Relaxed point defects in NbN (P63/mmc)

Each is one defect in a periodic cell, named by the atoms that it adds and removes. Nearby atoms may have rearranged, and its site needn't be the most stable one. Unless it was free, the lattice is the bulk crystal's, which may come from another functional.

Sr in place of one Nb atom (N32Nb31Sr, net moment 1.5 μB), relaxed in r2SCAN:
64
Lattice="7.4244 2.5719 -5.5804 -1.4849 7.7156 -5.5804 -1.4849 7.7156 5.5804" pbc="T T T"
N 5.943 10.149 -8.29
Nb 5.939 8.55 -6.953
Nb 2.963 8.577 -6.978
Nb 4.458 11.145 -6.993
N 5.825 5.21 -5.657
N 2.947 5.157 -5.578
N 1.484 7.716 -5.575
N 4.431 7.728 -5.578
N 2.989 10.297 -5.588
N 1.491 12.87 -5.578
N 4.461 12.855 -5.581
N 2.963 15.421 -5.578
Nb 4.4 4.297 -4.185
Nb 0.016 6.803 -4.185
Nb 2.965 6.861 -4.185
Nb 5.903 6.901 -4.185
Sr -1.481 9.428 -4.185
Nb 1.541 9.444 -4.185
Nb 4.458 9.438 -4.185
Nb 0.038 12.044 -4.185
Nb 2.986 12.011 -4.185
Nb 1.487 14.573 -4.185
Nb 4.455 14.556 -4.185
Nb 2.952 17.092 -4.185
N 4.458 2.566 -2.803
N 0.001 5.122 -2.782
N 2.947 5.157 -2.792
N 1.484 7.716 -2.795
N 4.431 7.728 -2.792
N 2.989 10.297 -2.782
N 1.491 12.87 -2.793
N 4.461 12.855 -2.789
N -0.003 15.433 -2.784
N 2.963 15.421 -2.793
N 5.825 5.21 -2.714
N 0.121 10.354 -2.71
Nb 1.488 0.856 -1.382
Nb 0.002 3.426 -1.378
Nb 2.989 3.441 -1.417
Nb 1.478 6.005 -1.393
Nb 4.436 6.012 -1.382
Nb 5.939 8.55 -1.417
Nb 0.003 8.571 -1.408
Nb 2.963 8.577 -1.393
Nb -1.483 11.142 -1.412
Nb 4.458 11.145 -1.378
Nb 1.504 11.157 -1.373
Nb -0.007 13.721 -1.397
Nb 2.951 13.727 -1.408
N 1.606 2.638 -0.081
N 5.943 10.149 -0.081
N 0.007 5.144 0.013
N -1.48 7.719 0
N 1.482 7.717 -0.006
N 0 10.282 0
N 2.973 10.281 0.013
N -1.484 12.838 -0.008
Nb 0 6.871 1.395
Nb -1.483 9.429 1.395
Nb 1.474 9.424 1.395
Nb -0.006 11.995 1.395
N 0.007 5.144 2.777
N -1.48 7.719 2.79
N 0 10.282 2.79
